Relaxed point defects in Ba2BiInS5 (Pnma)

Each is one defect in a periodic cell, named by the atoms that it adds and removes. Nearby atoms may have rearranged, and its site needn't be the most stable one. Unless it was free, the lattice is the bulk crystal's, which may come from another functional.

One S vacancy (Ba16Bi8In8S39, charge +2), relaxed in r2SCAN+rVV10:
71
Lattice="0 8.9184 9.1647 0 8.9184 -9.1647 -12.3359 8.9184 0" pbc="T T T"
S -9.71 15.685 -8.115
S -0.672 8.549 -7.61
In -7.339 15.679 -7.622
S -6.837 13.78 -6.132
Ba -10.137 13.408 -5.768
S -3.458 11.15 -5.748
Ba -10.148 17.644 -5.546
S -0.004 11.146 -5.113
Bi -5.908 11.149 -5.01
Bi -6.356 15.637 -4.254
S -12.186 15.55 -4.14
S -8.774 11.15 -3.603
Ba -2.197 8.973 -3.45
Ba -2.194 13.324 -3.454
S -8.807 15.628 -3.458
S -8.734 20.069 -3.482
S -5.469 9.273 -3.106
S -5.469 13.026 -3.105
In -11.124 20.068 -3.053
In -11.122 11.146 -2.995
S -5.392 18.189 -2.983
In -5.105 11.149 -1.556
S -11.681 18.186 -1.583
S -11.68 21.951 -1.583
S -11.569 12.953 -1.373
Ba -8.274 8.891 -1.314
Ba -8.272 13.405 -1.306
S -2.64 6.663 -1.141
S -2.639 15.63 -1.142
Ba -8.391 17.886 -1.083
Ba -8.388 22.251 -1.078
S -2.732 11.149 -1.015
S -6.015 6.706 -0.443
Bi -0.212 6.695 -0.369
S -6.014 15.597 -0.446
Bi -0.211 15.598 -0.367
Bi -0.28 2.229 0.272
Bi -12.155 20.068 0.309
S -6.54 11.146 0.379
S -6.299 20.066 0.531
S -9.71 15.531 1.05
Ba -3.979 8.874 1.109
Ba -3.979 13.425 1.107
S -9.715 20.068 1.092
Ba -4.003 4.586 1.156
Ba -3.998 17.711 1.158
S -0.683 8.581 1.512
S -0.682 13.716 1.516
In -7.338 15.544 1.539
S -0.673 4.828 1.554
In -1.177 6.72 3.03
In -1.176 15.578 3.033
S -6.835 17.436 3.034
S -6.872 8.631 3.07
S -6.871 13.668 3.064
S -3.5 11.15 3.403
Ba -10.137 17.809 3.396
S -3.547 6.727 3.549
Ba -10.152 13.569 3.618
S -3.547 15.569 3.551
S -0.136 11.148 4.207
Bi -5.893 11.152 4.279
Bi -6.355 15.576 4.909
S -12.187 15.666 5.022
Ba -2.182 8.975 5.67
Ba -2.183 13.32 5.67
S -8.806 15.582 5.703
S -5.391 13.032 6.185
In -5.078 11.149 7.684
S -11.569 18.259 7.792
S -2.554 11.148 8.138

One S vacancy (Ba16Bi8In8S39, charge -2), loosely relaxed in r2SCAN+rVV10:
71
Lattice="0 8.9184 9.1647 0 8.9184 -9.1647 -12.3359 8.9184 0" pbc="T T T"
S -9.688 15.628 -8.107
In -7.3 15.646 -7.665
S -0.837 8.894 -7.332
S -6.826 13.767 -6.159
S -3.639 11.143 -5.761
Ba -10.154 13.412 -5.715
Ba -10.2 17.803 -5.632
Bi -6.062 11.163 -4.973
S -0.099 10.919 -4.445
Bi -6.363 15.63 -4.268
S -12.176 15.511 -4.187
Ba -2.423 9.003 -3.664
Ba -2.041 13.355 -3.657
S -8.838 11.187 -3.516
S -8.767 15.606 -3.407
S -9.015 19.79 -3.238
S -5.608 9.323 -3.053
S -5.485 13.053 -3.136
S -5.436 18.157 -2.992
In -11.226 11.15 -2.944
In -11.377 19.088 -2.366
In -5.003 11.22 -1.597
S -11.628 22.312 -1.638
S -11.681 13.064 -1.474
S -2.495 6.848 -1.332
S -2.603 15.569 -1.211
Bi -12.272 16.207 -1.166
Ba -8.421 9.012 -1.105
S -2.621 11.175 -1.141
Ba -8.439 13.314 -1.086
Ba -8.425 22.195 -1.114
Ba -8.159 17.854 -0.977
S -5.942 6.722 -0.458
S -5.978 15.502 -0.331
Bi -0.18 15.549 -0.334
Bi -12.011 20.309 0.144
Bi -12.156 11.204 0.434
S -6.314 11.184 0.4
S -6.234 20.064 0.466
Ba -3.858 8.903 0.979
S -9.739 15.609 0.977
Ba -3.885 4.519 1.142
S -0.497 8.616 1.148
Ba -3.937 13.41 1.11
Ba -3.945 17.754 1.096
S -9.602 20.133 1.11
S -9.728 11.196 1.289
S -0.709 13.767 1.61
In -7.408 15.496 1.607
S -0.831 4.296 2.148
In -1.013 6.689 2.584
S -6.877 8.596 3.034
In -1.204 15.715 2.981
S -6.893 17.434 3.046
S -6.995 13.671 3.173
S -3.414 6.829 3.314
S -3.595 11.148 3.447
Ba -10.173 17.825 3.372
S -3.607 15.564 3.513
Ba -10.322 13.245 3.895
S -0.147 11.153 4.172
Bi -6.005 11.102 4.28
S -12.196 15.782 4.728
Bi -6.431 15.601 4.982
Ba -2.126 8.926 5.63
Ba -2.175 13.334 5.679
S -8.841 15.629 5.803
S -5.538 13.009 6.147
In -4.939 11.162 7.628
S -11.622 18.104 7.621
S -2.571 11.167 8.072

One S vacancy (Ba16Bi8In8S39, charge +1, atomic moments summing to 0.6 μB), relaxed in r2SCAN+rVV10:
71
Lattice="0 8.9184 9.1647 0 8.9184 -9.1647 -12.3359 8.9184 0" pbc="T T T"
S -9.718 15.653 -8.121
S -0.675 8.548 -7.595
In -7.344 15.645 -7.641
S -6.844 13.76 -6.146
Ba -10.141 13.403 -5.755
S -3.489 11.15 -5.723
Ba -10.178 17.661 -5.584
S -0.096 11.147 -5.067
Bi -5.94 11.151 -5.012
Bi -6.362 15.643 -4.275
S -12.195 15.546 -4.123
S -8.796 11.15 -3.611
S -8.788 20.068 -3.55
Ba -2.214 13.327 -3.451
S -8.813 15.638 -3.481
Ba -2.215 8.972 -3.446
S -5.488 9.274 -3.107
S -5.488 13.027 -3.104
In -11.151 11.146 -2.974
S -5.476 18.187 -3.016
In -11.163 20.067 -3.044
In -5.103 11.148 -1.563
S -11.673 18.181 -1.567
S -11.672 21.955 -1.568
S -11.52 12.99 -1.387
Ba -8.287 8.885 -1.313
Ba -8.286 13.412 -1.306
S -2.649 6.672 -1.131
S -2.648 15.622 -1.13
Ba -8.352 17.911 -1.115
Ba -8.349 22.223 -1.111
S -2.731 11.15 -1.014
S -6.012 6.695 -0.455
S -6.012 15.606 -0.456
Bi -0.215 6.679 -0.355
Bi -0.214 15.616 -0.353
Bi -12.149 20.068 0.319
S -6.532 11.146 0.373
Bi -12.059 11.15 0.492
S -6.306 20.065 0.455
S -9.72 15.561 1.042
Ba -3.955 4.531 1.135
Ba -3.99 8.87 1.123
Ba -3.992 13.429 1.12
Ba -3.954 17.766 1.138
S -9.712 20.068 1.099
S -0.69 8.585 1.515
S -0.689 13.711 1.52
In -7.346 15.575 1.521
S -0.676 4.83 1.568
In -1.173 6.733 3.042
S -6.884 8.613 3.032
S -6.885 13.685 3.029
In -1.175 15.567 3.046
S -6.843 17.454 3.021
S -3.525 11.151 3.425
Ba -10.14 17.812 3.407
S -3.549 6.713 3.545
S -3.55 15.583 3.547
Ba -10.182 13.555 3.582
S -0.156 11.147 4.22
Bi -5.937 11.149 4.266
Bi -6.361 15.57 4.89
S -12.195 15.673 5.04
Ba -2.213 8.996 5.729
Ba -2.211 13.301 5.726
S -8.812 15.572 5.683
S -5.475 13.029 6.151
In -4.956 11.146 7.651
S -11.52 18.226 7.781
S -2.569 11.149 8.163

One S vacancy (Ba16Bi8In8S39, charge -1, atomic moments summing to 0.7 μB), loosely relaxed in r2SCAN+rVV10:
71
Lattice="0 8.9184 9.1647 0 8.9184 -9.1647 -12.3359 8.9184 0" pbc="T T T"
S -9.675 15.615 -8.135
In -7.293 15.623 -7.67
S -0.705 8.642 -7.599
S -6.819 13.752 -6.155
S -3.589 11.074 -5.746
Ba -10.132 13.451 -5.714
Ba -10.143 17.775 -5.698
Bi -6.023 11.144 -4.969
S -0.123 10.811 -4.614
Bi -6.342 15.623 -4.273
S -12.194 15.578 -4.136
Ba -2.078 13.296 -3.664
Ba -2.441 8.945 -3.545
S -8.831 11.213 -3.528
S -8.765 15.621 -3.435
S -8.931 19.862 -3.335
S -5.457 13.05 -3.136
S -5.626 9.318 -3.024
In -11.219 11.207 -2.971
S -5.449 18.16 -3.007
In -11.294 19.474 -2.51
S -11.602 22.13 -1.715
In -5.009 11.222 -1.584
S -11.688 13.11 -1.479
S -2.573 6.737 -1.176
S -2.614 15.561 -1.227
Ba -8.421 9.028 -1.102
S -2.627 11.141 -1.109
Ba -8.426 13.334 -1.093
Ba -8.382 22.213 -1.125
Ba -8.194 17.86 -1.018
Bi -0.084 7.275 -0.928
S -5.961 6.701 -0.478
Bi -0.181 15.563 -0.412
S -6.001 15.521 -0.341
Bi -12.033 20.241 0.197
S -6.319 11.207 0.412
Bi -12.152 11.268 0.419
S -6.262 20.05 0.466
S -9.756 15.615 1.02
Ba -3.939 8.896 1.053
Ba -3.93 13.422 1.11
Ba -3.939 17.732 1.081
S -9.636 20.119 1.108
Ba -3.906 4.503 1.155
S -0.576 8.662 1.291
S -9.72 11.217 1.25
S -0.67 13.775 1.551
In -7.41 15.515 1.609
S -0.83 4.345 2.132
In -1.044 6.693 2.695
S -6.841 8.587 3.01
In -1.173 15.673 3.019
S -6.874 17.444 3.05
S -6.98 13.683 3.165
S -3.44 6.797 3.383
Ba -10.158 17.812 3.435
S -3.574 11.16 3.451
S -3.565 15.559 3.52
Ba -10.298 13.297 3.791
S -0.142 11.203 4.15
Bi -5.991 11.117 4.269
S -12.207 15.763 4.822
Bi -6.44 15.604 4.983
Ba -2.146 8.958 5.641
Ba -2.189 13.316 5.713
S -8.852 15.636 5.79
S -5.523 13.013 6.141
In -4.964 11.156 7.629
S -11.638 18.188 7.618
S -2.597 11.15 8.101

One Ba vacancy (Ba15Bi8In8S40, charge -2), loosely relaxed in r2SCAN+rVV10:
71
Lattice="0 8.9184 9.1647 0 8.9184 -9.1647 -12.3359 8.9184 0" pbc="T T T"
S -9.723 15.536 -8.273
S -0.788 8.553 -7.706
In -7.42 15.691 -7.586
In -1.107 6.755 -6.105
S -6.875 13.755 -6.126
S -3.541 11.152 -5.742
Ba -10.166 13.625 -5.691
Bi -5.971 11.158 -4.952
S -0.229 11.269 -5.049
Bi -6.384 15.584 -4.198
S -12.295 15.501 -4.032
Ba -2.166 8.993 -3.474
S -8.803 11.147 -3.539
Ba -2.167 13.309 -3.45
S -8.784 15.55 -3.375
S -8.717 20.19 -3.441
In -11.1 19.934 -3.201
S -5.478 9.267 -3.073
In -11.181 11.165 -3.038
S -5.472 12.992 -3.041
S -5.498 18.19 -3.034
S -11.646 18.187 -1.562
S -11.644 21.887 -1.622
In -4.986 11.114 -1.541
S -11.708 13.009 -1.529
S -2.666 15.568 -1.175
Ba -8.381 17.903 -1.19
S -2.687 6.699 -1.129
Ba -8.407 8.982 -1.097
Ba -8.364 13.31 -1.133
Ba -8.373 22.266 -1.086
S -2.617 11.127 -1.032
S -6.022 6.726 -0.388
Bi -0.234 6.683 -0.414
S -6.003 15.599 -0.422
Bi -0.223 15.58 -0.365
Bi -12.085 20.109 0.302
Bi -12.038 11.119 0.428
S -6.319 20.065 0.449
S -6.287 11.129 0.453
Ba -3.987 4.532 1.126
S -9.603 11.234 1.051
Ba -3.958 13.429 1.144
S -9.721 15.62 1.052
Ba -3.993 17.765 1.112
Ba -3.972 8.836 1.167
S -9.68 20.09 1.15
S -0.684 4.812 1.488
S -0.672 8.563 1.504
In -7.352 15.612 1.543
S -0.682 13.74 1.556
In -1.121 6.678 3.01
S -6.832 13.733 3.039
S -6.847 17.482 3.049
S -6.731 8.543 3.086
Ba -10.113 13.375 3.447
Ba -10.139 17.802 3.443
S -3.549 11.132 3.461
S -3.529 15.615 3.518
S -3.489 6.655 3.556
S -0.154 11.136 4.135
Bi -6.017 11.108 4.221
Bi -6.375 15.606 4.948
S -12.158 15.639 5.006
Ba -2.191 8.973 5.711
Ba -2.224 13.298 5.684
S -8.809 15.632 5.702
S -5.495 13.024 6.111
In -5.009 11.16 7.622
S -11.656 18.188 7.629
S -2.639 11.139 8.128

One Ba vacancy (Ba15Bi8In8S40, charge -1, atomic moments summing to 0.7 μB), relaxed in r2SCAN+rVV10:
71
Lattice="0 8.9184 9.1647 0 8.9184 -9.1647 -12.3359 8.9184 0" pbc="T T T"
S -9.717 15.533 -8.293
S -0.769 8.558 -7.709
In -7.413 15.693 -7.591
In -1.085 6.764 -6.1
S -6.876 13.763 -6.122
S -3.545 11.153 -5.737
Ba -10.159 13.605 -5.704
S -0.239 11.267 -5.058
Bi -5.973 11.155 -4.951
Bi -6.396 15.592 -4.206
S -12.275 15.503 -4.022
Ba -2.179 9.004 -3.463
S -8.808 11.151 -3.548
Ba -2.177 13.306 -3.451
S -8.793 15.556 -3.366
S -8.722 20.19 -3.444
In -11.102 19.918 -3.22
S -5.487 9.272 -3.07
In -11.184 11.156 -3.048
S -5.49 12.999 -3.04
S -5.503 18.187 -3.029
S -11.657 18.187 -1.565
S -11.645 21.887 -1.638
In -5.003 11.12 -1.534
S -11.717 13.001 -1.533
S -2.659 15.563 -1.165
Ba -8.384 17.914 -1.182
S -2.681 6.695 -1.134
Ba -8.41 8.983 -1.119
Ba -8.377 13.302 -1.132
Ba -8.366 22.267 -1.103
S -2.632 11.132 -1.017
S -6.017 6.726 -0.393
Bi -0.232 6.676 -0.406
S -6 15.599 -0.437
Bi -0.217 15.57 -0.358
Bi -12.087 20.112 0.282
Bi -12.033 11.121 0.417
S -6.303 11.129 0.464
S -6.326 20.069 0.458
S -9.712 15.618 1.046
Ba -3.981 4.535 1.133
S -9.604 11.224 1.057
Ba -3.986 17.764 1.126
S -9.685 20.094 1.138
Ba -3.965 8.837 1.171
Ba -3.953 13.429 1.157
S -0.678 4.81 1.5
S -0.663 8.56 1.503
In -7.341 15.609 1.535
S -0.667 13.738 1.566
In -1.124 6.681 3.021
S -6.82 13.732 3.036
S -6.838 17.48 3.042
S -6.731 8.545 3.088
Ba -10.11 13.383 3.45
Ba -10.135 17.798 3.438
S -3.55 11.134 3.465
S -3.502 15.616 3.534
S -3.496 6.66 3.56
S -0.16 11.136 4.129
Bi -6.017 11.114 4.228
Bi -6.369 15.607 4.938
S -12.156 15.64 5.015
Ba -2.199 8.975 5.714
Ba -2.227 13.293 5.69
S -8.804 15.632 5.691
S -5.496 13.024 6.115
In -5.015 11.159 7.628
S -11.673 18.187 7.631
S -2.643 11.138 8.141

One Bi vacancy (Ba16Bi7In8S40, charge -3), loosely relaxed in r2SCAN+rVV10:
71
Lattice="0 8.9184 9.1647 0 8.9184 -9.1647 -12.3359 8.9184 0" pbc="T T T"
S -9.72 15.536 -8.136
S -0.682 8.717 -7.849
In -7.361 15.507 -7.589
Ba -10.25 17.95 -6.071
S -6.972 13.671 -6.021
S -3.649 11.151 -5.671
Ba -10.317 13.408 -5.266
S -0.196 11.15 -5.019
Bi -6.076 11.151 -4.788
S -12.168 16.005 -4.343
Bi -6.382 15.62 -4.236
S -8.825 20.069 -3.655
Ba -2.205 9.003 -3.458
Ba -2.206 13.294 -3.459
S -8.764 15.701 -3.395
S -8.878 11.146 -3.254
S -5.463 18.201 -3.133
In -11.185 20.067 -3.043
S -5.485 9.25 -2.948
S -5.486 13.048 -2.943
S -11.503 13.626 -2.06
In -11.186 11.146 -1.902
In -4.993 11.146 -1.464
S -11.638 18.221 -1.483
S -11.637 21.913 -1.483
S -2.601 6.682 -1.211
S -2.601 15.611 -1.209
Ba -8.328 8.907 -1.102
Ba -8.333 13.386 -1.097
Ba -8.4 17.948 -1.136
Ba -8.4 22.184 -1.131
S -2.609 11.148 -1.023
S -5.979 6.557 -0.375
Bi -0.13 6.571 -0.428
S -5.979 15.742 -0.375
Bi -0.131 15.72 -0.426
S -6.3 20.066 0.332
S -10.032 11.146 0.496
S -6.265 11.145 0.548
Bi -12.092 20.066 0.47
S -9.72 15.68 1.029
Ba -3.924 4.445 1.075
Ba -3.893 8.815 1.143
Ba -3.897 13.479 1.138
Ba -3.927 17.854 1.079
S -0.677 4.655 1.314
S -9.702 20.067 1.327
In -7.36 15.714 1.575
S -0.744 8.697 1.823
S -0.746 13.603 1.821
In -1.164 6.513 2.838
In -1.165 15.783 2.847
S -6.86 8.531 3
S -6.86 13.765 2.997
Ba -10.247 13.27 3.098
S -6.971 17.541 3.15
S -3.475 11.149 3.419
S -3.539 6.569 3.474
S -3.541 15.723 3.475
Ba -10.314 17.808 3.891
Bi -5.92 11.15 4.147
S -12.172 15.215 4.816
S -0.016 11.145 4.855
Bi -6.383 15.588 4.932
Ba -2.074 8.925 5.599
Ba -2.072 13.368 5.598
S -8.768 15.507 5.767
S -5.461 13.012 6.037
S -11.498 17.588 7.103
In -4.911 11.143 7.534
S -2.565 11.147 8.076

One Bi vacancy (Ba16Bi7In8S40, charge -2, atomic moments summing to 0.6 μB), relaxed in r2SCAN+rVV10:
71
Lattice="0 8.9184 9.1647 0 8.9184 -9.1647 -12.3359 8.9184 0" pbc="T T T"
S -9.71 15.584 -8.159
S -0.652 8.725 -7.818
In -7.354 15.531 -7.602
S -6.962 13.689 -6.041
Ba -10.211 17.899 -5.947
S -3.648 11.151 -5.669
Ba -10.286 13.431 -5.33
S -0.188 11.148 -5.002
Bi -6.066 11.15 -4.842
S -12.196 15.92 -4.292
Bi -6.387 15.623 -4.242
S -8.809 20.07 -3.636
Ba -2.205 8.996 -3.453
Ba -2.205 13.297 -3.452
S -8.786 15.709 -3.41
S -9.104 11.147 -3.218
S -5.476 18.205 -3.121
S -5.518 9.264 -2.979
S -5.517 13.034 -2.976
In -11.178 20.066 -3.025
S -11.614 13.425 -2.102
In -4.976 11.147 -1.494
S -11.627 18.21 -1.481
S -11.627 21.923 -1.481
In -11.124 11.146 -1.393
S -2.617 6.668 -1.187
S -2.616 15.626 -1.187
Ba -8.295 8.894 -1.132
Ba -8.295 13.402 -1.127
Ba -8.395 17.952 -1.123
Ba -8.394 22.185 -1.119
S -2.597 11.147 -1.046
Bi -0.148 6.525 -0.45
Bi -0.147 15.771 -0.45
S -5.977 6.58 -0.393
S -5.977 15.721 -0.396
S -6.283 20.068 0.348
Bi -12.072 20.067 0.447
S -6.24 11.144 0.52
S -9.849 11.149 0.724
S -9.711 15.629 1.004
Ba -3.916 4.456 1.071
Ba -3.893 8.815 1.127
Ba -3.894 13.479 1.121
Ba -3.915 17.843 1.071
S -0.651 4.65 1.345
S -9.685 20.067 1.319
In -7.354 15.687 1.559
S -0.701 8.622 1.708
S -0.705 13.667 1.714
In -1.154 6.516 2.861
In -1.158 15.778 2.861
S -6.841 8.54 3.004
S -6.84 13.755 2.998
S -6.961 17.525 3.121
Ba -10.209 13.316 3.215
S -3.449 11.149 3.418
S -3.534 6.578 3.474
S -3.538 15.716 3.47
Ba -10.282 17.78 3.83
Bi -5.913 11.15 4.159
S -0.112 11.144 4.486
S -12.195 15.292 4.874
Bi -6.387 15.59 4.92
Ba -2.161 8.914 5.599
Ba -2.156 13.381 5.596
S -8.787 15.501 5.753
S -5.472 13.014 6.045
S -11.616 17.786 7.061
In -4.908 11.148 7.544
S -2.549 11.148 8.05

One In vacancy (Ba16Bi8In7S40, charge -3), relaxed in r2SCAN+rVV10:
71
Lattice="0 8.9184 9.1647 0 8.9184 -9.1647 -12.3359 8.9184 0" pbc="T T T"
S -9.757 15.608 -8.061
S -0.781 8.467 -7.723
In -7.395 15.66 -7.578
S -6.853 13.764 -6.111
S -3.543 11.15 -5.824
Ba -10.188 13.369 -5.727
S -0.113 11.149 -5.343
Ba -10.187 17.907 -5.245
Bi -5.962 11.15 -5.001
S -12.201 15.468 -4.235
Bi -6.372 15.597 -4.189
Ba -2.065 9.04 -3.63
Ba -2.066 13.259 -3.634
S -8.813 11.147 -3.482
S -8.788 15.524 -3.36
S -8.64 20.068 -3.438
S -5.427 9.283 -3.136
S -5.428 13.011 -3.131
S -5.462 18.152 -2.944
In -11.201 11.146 -2.814
S -11.566 18.087 -1.959
S -11.567 22.049 -1.956
In -5.012 11.143 -1.609
S -11.648 13.042 -1.368
S -2.626 6.827 -1.277
S -2.626 15.467 -1.276
S -2.635 11.149 -1.111
Ba -8.41 17.923 -1.129
Ba -8.406 22.209 -1.125
Ba -8.47 9.009 -1.041
Ba -8.47 13.286 -1.036
Bi -0.161 6.87 -0.527
Bi -0.162 15.428 -0.524
S -6.016 6.796 -0.366
S -6.018 15.504 -0.366
Bi -12.024 20.067 -0.292
S -6.319 11.146 0.389
S -6.309 20.063 0.501
Bi -12.156 11.15 0.969
S -9.745 20.068 0.98
Ba -3.97 4.597 1.079
S -9.759 15.607 1.103
Ba -3.968 17.697 1.086
Ba -3.949 8.947 1.172
Ba -3.95 13.349 1.168
S -0.782 4.911 1.44
S -0.661 8.708 1.431
S -9.643 11.149 1.364
S -0.66 13.586 1.431
In -7.397 15.56 1.586
In -1.145 6.802 2.905
In -1.143 15.495 2.906
S -6.904 8.587 3.136
S -6.905 13.708 3.131
S -6.853 17.448 3.06
Ba -10.186 17.846 3.435
S -3.527 6.746 3.506
S -3.562 11.149 3.506
S -3.524 15.548 3.507
Ba -10.187 13.309 3.921
S -0.113 11.146 4.289
Bi -6.125 11.149 4.407
S -12.2 15.749 4.928
Bi -6.37 15.611 4.977
Ba -2.174 8.995 5.741
Ba -2.173 13.299 5.739
S -8.786 15.685 5.806
S -5.462 13.06 6.226
In -4.977 11.142 7.686
S -11.647 18.173 7.8
S -2.61 11.147 8.177

One In vacancy (Ba16Bi8In7S40, charge -2, atomic moments summing to 0.6 μB), loosely relaxed in r2SCAN+rVV10:
71
Lattice="0 8.9184 9.1647 0 8.9184 -9.1647 -12.3359 8.9184 0" pbc="T T T"
S -9.745 15.622 -8.059
S -0.74 8.449 -7.728
In -7.382 15.679 -7.572
S -6.856 13.776 -6.107
S -3.534 11.15 -5.79
Ba -10.202 13.366 -5.729
S -0.09 11.149 -5.356
Ba -10.215 17.851 -5.365
Bi -5.966 11.15 -5
S -12.203 15.475 -4.228
Bi -6.376 15.596 -4.187
Ba -2.06 9.043 -3.621
Ba -2.06 13.255 -3.624
S -8.875 11.147 -3.522
S -8.634 20.068 -3.542
S -8.795 15.547 -3.376
S -5.447 9.285 -3.131
S -5.449 13.009 -3.125
S -5.484 18.163 -2.911
In -11.256 11.145 -2.835
S -11.516 18.115 -1.97
S -11.513 22.02 -1.974
In -5.011 11.143 -1.605
S -11.67 13.047 -1.388
S -2.614 6.852 -1.244
S -2.613 15.441 -1.243
Ba -8.475 9.009 -1.067
S -2.633 11.148 -1.108
Ba -8.475 13.283 -1.065
Ba -8.391 17.895 -1.101
Ba -8.388 22.241 -1.096
Bi -0.138 6.887 -0.514
Bi -0.138 15.408 -0.509
S -6.017 6.777 -0.371
S -6.019 15.522 -0.373
Bi -12.007 20.067 -0.288
S -6.314 11.144 0.395
S -6.312 20.065 0.524
Bi -12.17 11.151 0.945
S -9.732 20.069 0.976
Ba -3.952 4.592 1.117
Ba -3.954 8.917 1.122
Ba -3.956 13.378 1.117
S -9.746 15.591 1.103
Ba -3.952 17.704 1.12
S -9.653 11.15 1.321
S -0.741 4.929 1.437
S -0.653 8.718 1.434
S -0.654 13.575 1.438
In -7.383 15.539 1.591
In -1.148 6.812 2.911
In -1.146 15.487 2.913
S -6.886 8.614 3.14
S -6.888 13.679 3.135
S -6.857 17.437 3.059
Ba -10.199 17.849 3.431
S -3.524 6.758 3.508
S -3.522 15.537 3.507
S -3.62 11.151 3.554
Ba -10.218 13.364 3.809
S -0.211 11.146 4.273
Bi -6.123 11.15 4.473
S -12.203 15.744 4.935
Bi -6.375 15.614 4.975
Ba -2.159 8.954 5.812
Ba -2.158 13.342 5.81
S -8.794 15.662 5.788
S -5.483 13.051 6.258
In -4.961 11.145 7.73
S -11.668 18.167 7.782
S -2.6 11.148 8.199

One interstitial S atom (Ba16Bi8In8S41, charge -2), loosely relaxed in r2SCAN+rVV10:
73
Lattice="0 8.9184 9.1647 0 8.9184 -9.1647 -12.3359 8.9184 0" pbc="T T T"
S -9.532 15.705 -8.201
S -0.6 8.607 -7.644
S -6.809 13.875 -6.172
In -1.095 6.81 -6.057
Ba -10.022 13.539 -5.788
Ba -10.061 17.835 -5.771
S -3.52 11.183 -5.636
S -0.175 11.195 -5.03
Bi -5.995 11.177 -4.909
Bi -6.38 15.519 -4.108
S -12.135 15.719 -4.077
S -8.917 11.176 -3.683
S -8.834 20.109 -3.564
S -8.876 15.671 -3.472
Ba -2.309 9.068 -3.348
Ba -2.305 13.304 -3.348
S -5.519 18.288 -3.137
S -5.58 9.424 -2.986
S -5.586 12.947 -2.984
In -11.196 20.113 -3.046
S -11.853 13.004 -1.639
S -11.777 18.281 -1.505
S -11.774 21.935 -1.495
Ba -8.658 8.94 -1.352
Ba -8.676 13.411 -1.354
S -2.545 6.708 -1.106
In -5.417 11.188 -1.13
S -2.55 15.64 -1.082
Ba -8.353 17.962 -1.098
Ba -8.34 22.254 -1.099
S -2.899 11.187 -0.874
S -5.871 6.23 -0.55
S -5.877 16.159 -0.579
Bi -0.088 6.701 -0.398
Bi -0.094 15.657 -0.372
Bi -12.217 11.178 0.337
Bi -12.203 20.101 0.424
S -6.467 9.622 0.527
S -6.474 12.78 0.52
S -6.337 20.108 0.463
S -9.762 11.178 1.001
S -9.529 15.579 0.952
S -9.734 20.103 1.109
Ba -3.972 4.472 1.196
Ba -3.692 8.758 1.162
Ba -3.692 13.584 1.195
Ba -3.97 17.883 1.2
In -7.074 15.343 1.342
In -7.082 7.017 1.374
S -0.589 4.841 1.501
S -0.462 8.492 1.58
S -0.468 13.862 1.606
S -6.804 17.409 2.984
In -1.092 6.635 3.09
S -6.833 8.49 3.317
S -6.801 13.888 3.303
S -3.494 11.171 3.387
Ba -10.048 13.451 3.38
Ba -10.02 17.736 3.366
S -3.464 6.656 3.61
S -3.465 15.702 3.625
S -0.237 11.163 4.005
Bi -5.968 11.184 4.06
Bi -6.376 15.768 5.045
S -12.144 15.569 5.08
Ba -2.274 8.994 5.712
Ba -2.274 13.35 5.708
S -8.871 15.604 5.683
S -5.509 12.997 6.036
In -11.291 20.085 5.988
S -11.846 18.259 7.537
In -5.077 11.177 7.596
S -2.695 11.172 8.131

One interstitial S atom (Ba16Bi8In8S41, charge -1, atomic moments summing to 0.6 μB), loosely relaxed in r2SCAN+rVV10:
73
Lattice="0 8.9184 9.1647 0 8.9184 -9.1647 -12.3359 8.9184 0" pbc="T T T"
S -9.617 15.696 -8.164
S -0.645 8.614 -7.657
In -1.119 6.794 -6.088
S -6.838 13.831 -6.143
Ba -10.077 13.517 -5.761
Ba -10.095 17.843 -5.752
S -3.501 11.182 -5.711
S -0.156 11.179 -5.006
Bi -5.954 11.18 -4.943
Bi -6.381 15.553 -4.13
S -12.159 15.707 -4.101
S -8.87 11.182 -3.638
S -8.866 15.69 -3.482
S -8.805 20.101 -3.534
Ba -2.259 9.055 -3.393
Ba -2.258 13.304 -3.395
S -5.501 18.252 -3.091
S -5.526 9.392 -3.045
S -5.527 12.974 -3.045
In -11.171 20.096 -3.022
S -11.811 13.026 -1.623
S -11.715 18.25 -1.493
S -11.714 21.948 -1.497
Ba -8.617 8.917 -1.326
In -5.256 11.184 -1.291
Ba -8.627 13.448 -1.329
S -2.586 6.709 -1.126
S -2.586 15.649 -1.125
Ba -8.347 17.942 -1.096
Ba -8.344 22.261 -1.097
S -2.798 11.183 -0.921
S -5.947 6.486 -0.499
S -5.946 15.892 -0.502
Bi -0.139 6.694 -0.382
Bi -0.137 15.666 -0.386
Bi -12.192 11.179 0.333
Bi -12.157 20.101 0.413
S -6.429 9.864 0.507
S -6.436 12.537 0.507
S -6.328 20.101 0.453
S -9.745 11.184 1.027
S -9.614 15.585 1
Ba -3.98 4.512 1.149
S -9.7 20.101 1.124
Ba -3.714 8.759 1.154
Ba -3.711 13.599 1.153
Ba -3.98 17.852 1.153
S -0.645 4.825 1.511
In -7.207 6.888 1.49
In -7.203 15.465 1.486
S -0.513 8.517 1.575
S -0.513 13.847 1.577
S -6.837 17.444 3.021
In -1.119 6.653 3.072
S -6.819 8.515 3.253
S -6.822 13.849 3.263
S -3.496 11.182 3.404
Ba -10.094 13.44 3.415
Ba -10.072 17.762 3.401
S -3.492 6.665 3.593
S -3.493 15.695 3.591
S -0.195 11.177 4.032
Bi -5.946 11.184 4.127
Bi -6.386 15.73 5.039
S -12.161 15.577 5.06
Ba -2.247 9.008 5.697
Ba -2.245 13.355 5.691
S -8.871 15.594 5.69
In -11.246 20.097 6.022
S -5.498 13.028 6.08
S -11.804 18.253 7.545
In -5.046 11.177 7.601
S -2.67 11.181 8.12
